Relaxed structures from a DFT study of the N vacancy at the I1 stacking fault on (0001) in InN (P63mc)

They can include metastable forms and reference structures, such as a clean host or a free molecule. Learned potentials proposed many of the starting structures, and made any amorphous part.

A guest at one site (In108N107, charge +1), relaxed in r2SCAN:
215
Lattice="10.6427 -6.1446 0 0 12.2892 0 -1.7738 1.0241 25.7689" pbc="T T T"
N 5.321 -3.073 2.165
N 8.869 -3.072 2.165
N 0 0 2.166
N 3.547 0 2.166
N 7.096 0 2.166
N 1.774 3.072 2.167
N 5.321 3.072 2.166
N 8.869 3.072 2.165
N 0 6.144 2.165
N 3.547 6.144 2.166
N 7.095 6.144 2.165
N 1.774 9.217 2.165
In 7.095 -4.096 2.854
In 1.774 -1.024 2.854
In 5.321 -1.025 2.853
In 8.869 -1.024 2.855
In 0 2.048 2.855
In 3.548 2.048 2.855
In 7.095 2.048 2.853
In 1.774 5.121 2.855
In 5.321 5.12 2.854
In 8.869 5.12 2.854
In 0 8.192 2.854
In 3.548 8.193 2.854
N 7.096 -4.096 5.027
N 1.774 -1.024 5.028
N 5.321 -1.024 5.027
N 8.869 -1.024 5.029
N 0 2.048 5.029
N 3.547 2.048 5.029
N 7.095 2.048 5.027
N 1.774 5.12 5.029
N 5.321 5.12 5.028
N 8.87 5.12 5.027
N 0 8.192 5.027
N 3.548 8.192 5.027
In 5.321 -3.073 5.711
In 8.869 -3.073 5.712
In 0 -0.001 5.712
In 3.548 -0.001 5.712
In 7.095 0 5.711
In 1.774 3.072 5.712
In 5.322 3.072 5.712
In 8.869 3.072 5.711
In 0 6.145 5.712
In 3.548 6.145 5.712
In 7.096 6.145 5.711
In 1.774 9.216 5.711
N 5.321 -3.073 7.886
N 8.87 -3.073 7.89
N 0 0.001 7.89
N 3.548 0.001 7.89
N 7.095 0 7.885
N 1.774 3.072 7.893
N 5.32 3.071 7.89
N 8.869 3.072 7.886
N 0.001 6.144 7.89
N 3.546 6.144 7.89
N 7.096 6.145 7.886
N 1.774 9.216 7.886
In 5.323 -1.025 8.569
In 8.867 -1.023 8.568
In -0.001 2.047 8.564
In 3.549 2.047 8.564
In 7.097 2.047 8.569
In 1.774 5.121 8.564
In 5.323 5.121 8.568
In 8.868 5.119 8.569
In 0 8.194 8.569
In 3.548 8.194 8.569
In 7.094 8.192 8.569
In 1.774 11.263 8.568
N 7.098 -4.095 10.745
N 5.319 -1.023 10.745
N 8.868 -1.023 10.742
N 7.093 2.049 10.745
N 5.323 5.121 10.742
N 8.871 5.122 10.745
N 0 8.19 10.745
N 3.548 8.19 10.745
N 1.774 11.263 10.742
N 0.007 2.052 10.758
N 3.542 2.052 10.758
N 1.774 5.113 10.758
In 5.321 -3.072 11.432
In 8.863 -3.066 11.431
In 3.545 -0.008 11.431
In 7.093 0.001 11.431
In 1.774 3.072 11.398
In 5.327 3.078 11.43
In 8.869 3.072 11.432
In -0.008 6.146 11.431
In 3.556 6.146 11.431
In 7.097 6.145 11.431
In 1.774 9.215 11.431
In 0.003 12.281 11.431
N 5.321 -3.072 13.612
N 8.893 -3.072 13.611
N 0.013 0.021 13.611
N 3.535 0.021 13.611
N 7.096 -0.001 13.609
N 5.297 3.073 13.611
N 8.869 3.072 13.612
N 0.011 6.123 13.611
N 3.536 6.123 13.611
N 7.094 6.144 13.609
N 1.774 9.218 13.609
In 3.544 -2.046 14.314
In 7.099 -2.047 14.314
In 1.774 1.045 14.31
In 5.325 1.022 14.314
In 8.869 1.019 14.314
In 0.018 4.086 14.31
In 3.53 4.086 14.31
In 7.091 4.098 14.314
In 1.774 7.173 14.314
In 5.321 7.164 14.314
In 8.865 7.166 14.314
In 0.003 10.243 14.314
N 3.547 -2.044 16.476
N 7.099 -2.05 16.476
N 1.774 1.039 16.462
N 5.323 1.023 16.476
N 8.872 1.021 16.476
N 0.013 4.089 16.462
N 3.535 4.089 16.462
N 7.091 4.095 16.476
N 1.774 7.171 16.476
N 5.318 7.166 16.476
N 8.867 7.167 16.476
N 0.001 10.245 16.476
In 5.321 -3.072 17.175
In 8.868 -3.077 17.174
In -0.004 0.001 17.174
In 3.551 0.001 17.174
In 7.097 -0.001 17.179
In 1.774 3.072 17.205
In 5.322 3.068 17.174
In 8.869 3.072 17.175
In 0.003 6.147 17.174
In 3.544 6.147 17.174
In 7.093 6.143 17.179
In 1.774 9.219 17.179
N 5.321 -3.072 19.339
N 8.872 -3.071 19.336
N 0.003 0.002 19.336
N 3.545 0.002 19.336
N 7.095 0 19.341
N 5.318 3.074 19.336
N 8.869 3.072 19.339
N 0.001 6.141 19.336
N 3.547 6.141 19.336
N 7.096 6.145 19.341
N 1.774 9.216 19.341
N 1.774 3.072 19.356
In 8.87 -5.12 20.039
In 3.548 -2.048 20.039
In 7.096 -2.049 20.039
In 1.774 1.021 20.049
In 5.321 1.024 20.039
In 8.87 1.024 20.039
In -0.003 4.098 20.049
In 3.551 4.098 20.049
In 7.095 4.096 20.039
In 1.774 7.168 20.039
In 5.321 7.168 20.039
In 0 10.241 20.039
N 8.869 -5.12 22.204
N 3.548 -2.048 22.204
N 7.096 -2.049 22.204
N 1.774 1.023 22.211
N 5.321 1.024 22.204
N 8.87 1.024 22.204
N 0 4.096 22.211
N 3.548 4.096 22.211
N 7.095 4.096 22.204
N 1.774 7.168 22.204
N 5.32 7.168 22.204
N 0 10.242 22.204
In 5.321 -3.072 22.901
In 8.868 -3.073 22.905
In 3.549 -0.001 22.905
In 7.096 0 22.901
In 1.774 3.072 22.907
In 5.323 3.071 22.905
In 8.869 3.072 22.901
In 0 6.146 22.905
In 3.548 6.146 22.905
In 7.095 6.144 22.901
In 1.774 9.217 22.901
In -0.001 12.288 22.905
N 5.322 -3.072 25.07
N 8.869 -3.073 25.072
N 0 0 25.072
N 3.548 0 25.072
N 7.095 0 25.069
N 1.774 3.072 25.073
N 5.322 3.072 25.072
N 8.869 3.072 25.07
N 0 6.145 25.072
N 3.548 6.145 25.072
N 7.095 6.145 25.069
N 1.774 9.217 25.069
In 3.548 -2.049 25.763
In 7.095 -2.048 25.764
In -1.774 1.024 25.764
In 1.774 1.024 25.765
In 5.322 1.024 25.764
In 0 4.096 25.765
In 3.548 4.096 25.765
In 7.096 4.097 25.763
In -1.774 7.169 25.764
In 1.774 7.169 25.764
In 5.322 7.169 25.763
In 0 10.24 25.763

A guest at one site (In108N107, charge +1), relaxed in r2SCAN:
215
Lattice="10.6427 -6.1446 0 0 12.2892 0 -1.7738 1.0241 25.7689" pbc="T T T"
N 5.322 -3.071 2.166
N 8.87 -3.073 2.166
N 0.001 0.001 2.168
N 3.548 0.001 2.168
N 7.095 0 2.168
N 1.775 3.072 2.167
N 5.321 3.072 2.167
N 8.869 3.072 2.166
N 0.002 6.144 2.166
N 3.548 6.144 2.167
N 7.095 6.144 2.166
N 1.774 9.218 2.166
In 7.096 -4.096 2.85
In 8.87 -1.024 2.849
In 8.869 5.12 2.849
In 0.001 8.193 2.85
In 3.548 8.194 2.849
In 1.775 -1.024 2.852
In 5.322 -1.024 2.852
In 0.001 2.049 2.852
In 3.548 2.048 2.85
In 7.096 2.049 2.852
In 1.774 5.12 2.852
In 5.322 5.12 2.852
N 7.096 -4.096 5.025
N 1.777 -1.023 5.031
N 5.32 -1.023 5.03
N 8.87 -1.024 5.024
N 0.003 2.05 5.031
N 3.548 2.048 5.03
N 7.093 2.049 5.03
N 1.774 5.118 5.031
N 5.322 5.118 5.03
N 8.869 5.12 5.024
N 0 8.193 5.025
N 3.548 8.193 5.024
In 5.322 -3.074 5.707
In 8.868 -3.072 5.707
In 3.548 0.002 5.707
In 7.097 -0.001 5.707
In 1.776 3.071 5.708
In 5.32 3.072 5.707
In 8.87 3.073 5.707
In -0.001 6.145 5.707
In 3.548 6.147 5.707
In 7.097 6.145 5.707
In 1.774 9.215 5.707
In -0.001 12.288 5.707
N 5.321 -3.07 7.883
N 8.871 -3.074 7.883
N 3.547 0.01 7.903
N 7.097 -0.002 7.882
N 1.783 3.067 7.903
N 5.312 3.067 7.903
N 8.866 3.071 7.883
N 0.002 6.143 7.883
N 3.547 6.147 7.882
N 7.093 6.143 7.883
N 1.774 9.219 7.883
N -0.003 12.287 7.882
In 7.095 -4.097 8.567
In 5.33 -1.027 8.565
In 8.872 -1.026 8.568
In -0.006 2.042 8.566
In 3.548 2.048 8.563
In 7.101 2.042 8.566
In 1.776 5.129 8.566
In 5.319 5.128 8.566
In 8.866 5.119 8.568
In 0 8.192 8.567
In 3.547 8.195 8.568
In 1.765 11.263 8.565
N 7.094 -4.097 10.739
N 1.783 -1.003 10.739
N 5.311 -1.004 10.739
N 8.87 -1.026 10.739
N 0.022 2.046 10.739
N 7.071 2.046 10.739
N 1.786 5.101 10.739
N 5.307 5.101 10.739
N 8.866 5.119 10.739
N -0.001 8.192 10.739
N 3.547 8.195 10.739
In 5.319 -3.07 11.439
In 8.871 -3.072 11.439
In 3.547 0.011 11.432
In 7.101 -0.004 11.444
In 1.783 3.066 11.432
In 5.309 3.065 11.431
In 8.865 3.072 11.439
In 0.001 6.141 11.439
In 7.093 6.141 11.439
In 3.547 6.151 11.444
In 1.775 9.219 11.439
In -0.007 12.285 11.444
N 5.321 -3.067 13.607
N 8.872 -3.076 13.607
N 3.546 0.015 13.589
N 7.097 -0.002 13.61
N 1.786 3.064 13.589
N 5.307 3.065 13.589
N 8.863 3.068 13.607
N 0.004 6.143 13.607
N 3.546 6.147 13.611
N 7.089 6.143 13.607
N 1.772 9.223 13.607
N -0.004 12.287 13.611
In 7.098 -2.05 14.317
In 3.547 -2.047 14.309
In 1.766 1.02 14.317
In 5.327 1.02 14.317
In 8.872 1.021 14.317
In 0 4.096 14.309
In 3.546 4.104 14.317
In 7.092 4.095 14.308
In 1.773 7.173 14.317
In 5.319 7.173 14.317
In 8.864 7.166 14.317
In -0.006 10.239 14.317
N 3.547 -2.042 16.471
N 7.096 -2.048 16.479
N 1.773 1.024 16.476
N 5.32 1.025 16.476
N 8.869 1.023 16.479
N 0.004 4.094 16.471
N 3.547 4.096 16.476
N 7.089 4.094 16.47
N 1.774 7.171 16.479
N 5.32 7.171 16.479
N 8.867 7.167 16.479
N -0.003 10.241 16.479
In 5.32 -3.07 17.177
In 8.87 -3.073 17.177
In 3.547 0.002 17.181
In 7.095 0 17.179
In 1.774 3.072 17.181
In 5.319 3.072 17.181
In 8.866 3.072 17.177
In 0.001 6.143 17.177
In 3.547 6.146 17.179
In 7.092 6.143 17.177
In 1.773 9.219 17.177
In -0.002 12.289 17.179
N 5.32 -3.071 19.342
N 8.87 -3.072 19.342
N 0 0.001 19.344
N 3.547 0.001 19.345
N 7.094 0.001 19.344
N 1.774 3.072 19.345
N 5.321 3.073 19.345
N 8.868 3.073 19.342
N 0 6.144 19.342
N 3.547 6.144 19.344
N 7.095 6.144 19.342
N 1.774 9.218 19.342
In 8.868 -5.12 20.04
In 3.547 -2.048 20.042
In 7.095 -2.048 20.04
In 1.773 1.024 20.043
In 5.321 1.024 20.043
In 8.869 1.024 20.04
In 0 4.097 20.042
In 3.547 4.097 20.043
In 7.095 4.097 20.042
In 1.773 7.169 20.04
In 5.321 7.169 20.04
In -0.001 10.241 20.04
N 8.869 -5.12 22.208
N 3.548 -2.048 22.21
N 7.095 -2.048 22.208
N 1.774 1.025 22.21
N 5.322 1.025 22.21
N 8.869 1.024 22.208
N 0 4.097 22.209
N 3.548 4.097 22.21
N 7.095 4.097 22.21
N 1.774 7.169 22.208
N 5.322 7.169 22.208
N 0 10.241 22.208
In 5.322 -3.072 22.902
In 8.869 -3.072 22.902
In 0 0 22.902
In 3.548 0.001 22.903
In 7.096 0 22.902
In 1.774 3.073 22.903
In 5.322 3.073 22.903
In 8.869 3.073 22.902
In 0.001 6.145 22.902
In 3.548 6.146 22.902
In 7.095 6.145 22.902
In 1.774 9.217 22.902
N 5.322 -3.072 25.072
N 8.87 -3.072 25.073
N 0.001 0.001 25.073
N 3.548 0.001 25.073
N 7.096 0 25.073
N 1.774 3.073 25.074
N 5.322 3.073 25.073
N 8.87 3.073 25.073
N 0.001 6.145 25.073
N 3.548 6.145 25.073
N 7.096 6.145 25.073
N 1.774 9.217 25.073
In 3.548 -2.048 25.761
In 7.096 -2.048 25.761
In -1.773 1.025 25.762
In 1.774 1.024 25.762
In 5.322 1.025 25.762
In 0 4.097 25.762
In 3.548 4.097 25.762
In 7.096 4.097 25.761
In -1.773 7.169 25.761
In 1.774 7.169 25.762
In 5.322 7.169 25.761
In 0 10.242 25.761

A guest at one site (In108N107, charge +1), relaxed in r2SCAN:
215
Lattice="10.6427 -6.1446 0 0 12.2892 0 -1.7738 1.0241 25.7689" pbc="T T T"
In 3.548 0 -0.001
N 5.322 -3.073 2.164
N 8.87 -3.073 2.161
N 0 0 2.164
N 3.548 0 2.165
N 7.096 0 2.164
N 1.774 3.072 2.164
N 5.322 3.072 2.164
N 8.87 3.072 2.161
N 0.001 6.144 2.162
N 3.548 6.144 2.161
N 7.096 6.144 2.162
N 1.774 9.216 2.164
In 7.096 -4.097 2.856
In 1.774 -1.025 2.857
In 5.322 -1.025 2.857
In 8.87 -1.025 2.856
In 0 2.048 2.857
In 3.548 2.048 2.857
In 7.097 2.048 2.857
In 1.775 5.121 2.855
In 5.322 5.121 2.856
In 8.869 5.12 2.855
In 0 8.192 2.856
In 3.548 8.192 2.857
N 7.096 -4.097 5.027
N 1.775 -1.024 5.027
N 5.322 -1.024 5.027
N 8.87 -1.025 5.027
N 0.001 2.048 5.027
N 3.548 2.048 5.027
N 7.096 2.048 5.027
N 1.775 5.12 5.026
N 5.322 5.12 5.027
N 8.87 5.12 5.026
N 0.001 8.192 5.027
N 3.548 8.192 5.027
In 5.322 -3.072 5.715
In 8.87 -3.073 5.715
In 0.001 -0.001 5.716
In 3.548 -0.001 5.716
In 7.096 -0.001 5.715
In 1.774 3.072 5.716
In 5.322 3.072 5.715
In 8.87 3.072 5.716
In 0.001 6.144 5.715
In 3.548 6.143 5.716
In 7.097 6.144 5.715
In 1.774 9.216 5.715
N 5.322 -3.071 7.889
N 8.87 -3.073 7.889
N 0.001 0 7.89
N 3.548 0 7.89
N 7.095 -0.001 7.889
N 1.775 3.071 7.89
N 5.322 3.072 7.888
N 8.87 3.073 7.889
N 0.002 6.143 7.889
N 3.547 6.143 7.889
N 7.097 6.144 7.889
N 1.775 9.217 7.888
In 7.096 -4.097 8.572
In 1.775 -1.025 8.574
In 5.321 -1.024 8.576
In 8.869 -1.024 8.572
In 0.001 2.048 8.574
In 3.549 2.048 8.574
In 7.097 2.048 8.572
In 1.775 5.119 8.576
In 5.323 5.12 8.572
In 8.871 5.121 8.576
In 0.001 8.192 8.572
In 3.548 8.192 8.572
N 7.095 -4.095 10.746
N 8.868 -1.023 10.746
N 7.098 2.05 10.746
N 5.324 5.121 10.746
N 0.001 8.191 10.746
N 3.548 8.191 10.746
N 1.775 -1.024 10.752
N 5.318 -1.021 10.755
N 0.001 2.048 10.752
N 3.549 2.048 10.752
N 1.775 5.115 10.755
N 8.875 5.123 10.755
In 8.866 -3.07 11.431
In 0.005 0.002 11.434
In 3.545 0.002 11.434
In 7.096 0.002 11.433
In 1.775 3.068 11.434
In 5.326 3.074 11.431
In 8.872 3.071 11.433
In -0.001 6.144 11.433
In 3.551 6.143 11.433
In 7.096 6.147 11.433
In 1.775 9.213 11.431
In 5.32 9.216 11.433
N 5.319 -3.071 13.615
N 8.867 -3.071 13.613
N 0.011 0.006 13.637
N 3.538 0.006 13.636
N 7.093 0.002 13.615
N 1.775 3.06 13.637
N 5.325 3.074 13.613
N 8.873 3.074 13.615
N 0 6.142 13.615
N 3.549 6.142 13.615
N 7.099 6.147 13.615
N 1.775 9.214 13.613
In 8.864 -5.114 14.305
In 7.093 -2.046 14.305
In 1.775 1.024 14.312
In 5.328 1.031 14.305
In 8.87 1.024 14.306
In -0.007 4.098 14.305
In 3.557 4.098 14.305
In 7.099 4.099 14.305
In 1.775 7.165 14.305
In 5.322 7.169 14.306
In 0.003 10.233 14.305
In 3.546 10.233 14.304
N 8.894 -5.119 16.478
N 3.535 -2.027 16.478
N 7.094 -2.047 16.475
N 5.297 1.026 16.478
N 8.87 1.024 16.479
N 0.012 4.075 16.478
N 3.537 4.075 16.478
N 7.098 4.098 16.475
N 1.774 7.167 16.475
N 5.322 7.169 16.479
N 0.014 10.262 16.478
In 5.321 -3.067 17.174
In 8.864 -3.068 17.177
In 0.017 0.01 17.168
In 3.532 0.01 17.167
In 7.091 -0.001 17.174
In 1.775 3.055 17.168
In 5.328 3.076 17.177
In 8.871 3.077 17.174
In 0.004 6.142 17.174
In 3.545 6.142 17.174
In 7.1 6.144 17.174
In 1.774 9.21 17.177
N 5.319 -3.069 19.336
N 8.867 -3.07 19.338
N 0.014 0.008 19.32
N 3.534 0.008 19.32
N 7.092 0.002 19.336
N 1.774 3.057 19.321
N 5.324 3.074 19.337
N 8.873 3.075 19.336
N 0.001 6.141 19.336
N 3.547 6.141 19.336
N 7.1 6.146 19.336
N 1.774 9.215 19.337
In 8.869 -5.116 20.034
In 7.093 -2.046 20.04
In 5.322 1.028 20.034
In 8.869 1.024 20.035
In -0.003 4.095 20.035
In 3.552 4.095 20.035
In 7.098 4.098 20.04
In 1.774 7.166 20.04
In 5.322 7.169 20.035
In 0.004 10.239 20.034
In 3.545 10.239 20.034
In 1.774 1.024 20.065
N 8.873 -5.122 22.196
N 3.548 -2.044 22.196
N 7.096 -2.048 22.202
N 1.774 1.024 22.216
N 5.318 1.023 22.196
N 8.869 1.024 22.199
N 0.004 4.094 22.196
N 3.545 4.094 22.196
N 7.095 4.096 22.202
N 1.774 7.169 22.202
N 5.322 7.169 22.199
N 0.001 10.245 22.196
In 5.321 -3.072 22.9
In 8.87 -3.073 22.9
In 3.551 -0.001 22.91
In 7.095 0.001 22.9
In 1.774 3.076 22.91
In 5.321 3.072 22.9
In 8.87 3.073 22.9
In 0 6.144 22.9
In 3.548 6.144 22.9
In 7.096 6.145 22.9
In 1.774 9.218 22.9
In -0.002 12.288 22.91
N 5.321 -3.072 25.065
N 8.87 -3.073 25.065
N 0 0 25.072
N 3.549 0 25.072
N 7.095 0.001 25.065
N 1.774 3.073 25.072
N 5.322 3.072 25.065
N 8.871 3.072 25.065
N 0 6.144 25.065
N 3.549 6.144 25.065
N 7.096 6.145 25.065
N 1.774 9.217 25.065
In 7.095 -2.048 25.762
In -1.774 1.025 25.766
In 5.323 1.025 25.766
In -0.001 4.097 25.766
In 3.549 4.097 25.766
In 7.096 4.096 25.762
In -1.773 7.169 25.762
In 1.774 7.168 25.762
In 5.322 7.169 25.762
In 0.001 10.239 25.766
In 3.548 10.239 25.766

A guest at one site (In108N107, charge +1), relaxed in r2SCAN:
215
Lattice="10.6427 -6.1446 0 0 12.2892 0 -1.7738 1.0241 25.7689" pbc="T T T"
N 5.322 -3.072 2.163
N 8.872 -3.074 2.169
N 0.001 0.003 2.169
N 3.548 0.003 2.169
N 7.096 0 2.163
N 1.774 3.072 2.169
N 5.32 3.071 2.169
N 8.87 3.072 2.163
N 0.003 6.143 2.169
N 3.546 6.143 2.169
N 7.096 6.145 2.163
N 1.774 9.217 2.163
In 7.095 -4.097 2.846
In 5.323 -1.025 2.846
In 8.868 -1.023 2.845
In 0.002 2.049 2.846
In 3.547 2.049 2.845
In 7.097 2.048 2.846
In 1.774 5.119 2.846
In 5.324 5.121 2.845
In 8.869 5.12 2.846
In 0.001 8.194 2.846
In 3.548 8.194 2.846
In 1.774 11.263 2.845
N 7.098 -4.095 5.022
N 5.32 -1.022 5.022
N 8.868 -1.023 5.021
N 7.094 2.05 5.022
N 0.01 2.054 5.041
N 3.539 2.054 5.041
N 1.775 5.11 5.042
N 5.324 5.122 5.02
N 8.872 5.122 5.022
N 0.001 8.191 5.022
N 3.548 8.19 5.022
N 1.775 11.263 5.02
In 5.322 -3.072 5.706
In 8.864 -3.066 5.705
In 3.546 -0.008 5.704
In 7.093 0.002 5.706
In 1.774 3.072 5.702
In 5.328 3.078 5.704
In 8.87 3.073 5.706
In -0.007 6.147 5.704
In 3.556 6.147 5.704
In 7.098 6.146 5.706
In 1.774 9.214 5.706
In 0.003 12.281 5.704
N 5.322 -3.072 7.879
N 8.894 -3.071 7.878
N 0.013 0.021 7.878
N 3.535 0.021 7.878
N 7.094 0.001 7.876
N 5.297 3.073 7.878
N 8.869 3.073 7.879
N 0.012 6.124 7.878
N 3.537 6.124 7.878
N 7.097 6.146 7.876
N 1.774 9.216 7.876
In 7.1 -4.097 8.575
In 5.321 -1.019 8.575
In 8.864 -1.021 8.577
In 7.091 2.048 8.575
In 0.017 2.058 8.568
In 3.532 2.058 8.568
In 1.774 5.103 8.569
In 5.327 5.124 8.577
In 8.871 5.125 8.575
In 0.003 8.19 8.575
In 3.545 8.19 8.575
In 1.774 11.259 8.577
N 7.099 -4.094 10.737
N 5.318 -1.021 10.737
N 8.866 -1.022 10.738
N 0.014 2.057 10.722
N 3.534 2.057 10.722
N 7.091 2.051 10.737
N 1.774 5.105 10.722
N 5.324 5.123 10.738
N 8.872 5.124 10.737
N 0.001 8.189 10.737
N 3.547 8.189 10.737
N 1.774 11.263 10.738
In 5.321 -3.072 11.439
In 8.868 -3.067 11.438
In 0.004 -0.002 11.438
In 3.544 -0.002 11.438
In 7.092 0.002 11.443
In 5.322 3.077 11.438
In 8.869 3.073 11.439
In -0.004 6.144 11.438
In 3.552 6.144 11.438
In 7.098 6.147 11.443
In 1.774 9.214 11.443
In 1.774 3.073 11.468
N 5.321 -3.072 13.608
N 8.873 -3.074 13.605
N 0 0.005 13.605
N 3.547 0.005 13.606
N 7.096 0 13.612
N 1.774 3.073 13.624
N 5.317 3.071 13.606
N 8.869 3.073 13.608
N 0.003 6.143 13.606
N 3.544 6.143 13.606
N 7.094 6.144 13.612
N 1.774 9.219 13.612
In 8.868 -5.121 14.317
In 3.548 -2.046 14.314
In 7.096 -2.049 14.314
In 1.774 1.021 14.323
In 5.322 1.024 14.317
In 8.871 1.025 14.315
In -0.003 4.099 14.322
In 3.55 4.099 14.323
In 7.094 4.095 14.315
In 1.774 7.171 14.317
In 5.319 7.169 14.314
In -0.001 10.243 14.314
N 8.869 -5.12 16.482
N 3.548 -2.047 16.48
N 7.096 -2.049 16.48
N 1.774 1.024 16.485
N 5.321 1.024 16.482
N 8.87 1.024 16.48
N -0.001 4.097 16.485
N 3.548 4.097 16.485
N 7.094 4.096 16.48
N 1.774 7.169 16.482
N 5.32 7.169 16.48
N -0.001 10.243 16.48
In 5.321 -3.072 17.177
In 8.868 -3.073 17.181
In -0.001 0 17.181
In 3.548 0 17.181
In 7.096 0 17.177
In 1.774 3.073 17.181
In 5.322 3.072 17.181
In 8.869 3.073 17.177
In 0 6.146 17.181
In 3.547 6.146 17.181
In 7.094 6.145 17.177
In 1.774 9.218 17.177
N 5.322 -3.072 19.346
N 8.869 -3.072 19.348
N 0 0 19.348
N 3.548 0 19.348
N 7.096 0 19.345
N 1.774 3.073 19.348
N 5.322 3.072 19.348
N 8.869 3.073 19.346
N 0 6.145 19.348
N 3.548 6.145 19.348
N 7.095 6.145 19.346
N 1.774 9.217 19.346
In 8.869 -5.121 20.041
In 3.548 -2.048 20.04
In 7.095 -2.048 20.04
In 1.774 1.024 20.041
In 5.322 1.024 20.041
In 8.869 1.024 20.04
In 0 4.097 20.041
In 3.548 4.097 20.041
In 7.096 4.097 20.04
In 1.774 7.169 20.041
In 5.322 7.169 20.04
In 0 10.241 20.04
N 8.869 -5.12 22.211
N 3.548 -2.048 22.211
N 7.096 -2.048 22.211
N 1.774 1.024 22.212
N 5.322 1.024 22.212
N 8.869 1.024 22.211
N 0 4.097 22.212
N 3.548 4.097 22.212
N 7.096 4.097 22.211
N 1.774 7.169 22.211
N 5.322 7.169 22.211
N 0 10.241 22.211
In 5.322 -3.072 22.9
In 8.869 -3.072 22.9
In 0 0 22.9
In 3.548 0 22.899
In 7.096 0 22.901
In 1.774 3.072 22.901
In 5.322 3.073 22.899
In 8.869 3.072 22.9
In 0 6.145 22.9
In 3.548 6.145 22.9
In 7.096 6.145 22.9
In 1.774 9.217 22.9
N 5.323 -3.072 25.073
N 8.87 -3.072 25.075
N 0.001 0.001 25.075
N 3.547 0 25.073
N 7.096 0 25.075
N 1.774 3.073 25.075
N 5.321 3.073 25.073
N 8.869 3.071 25.073
N 0.001 6.144 25.075
N 3.548 6.144 25.075
N 7.097 6.145 25.073
N 1.775 9.216 25.073
In 3.548 -2.048 25.757
In 7.096 -2.049 25.759
In -1.773 1.024 25.759
In 1.774 1.024 25.759
In 5.322 1.024 25.757
In 0.001 4.096 25.757
In 3.548 4.096 25.759
In 7.096 4.096 25.757
In -1.773 7.169 25.76
In 1.774 7.169 25.759
In 5.322 7.169 25.757
In 0.001 10.24 25.757
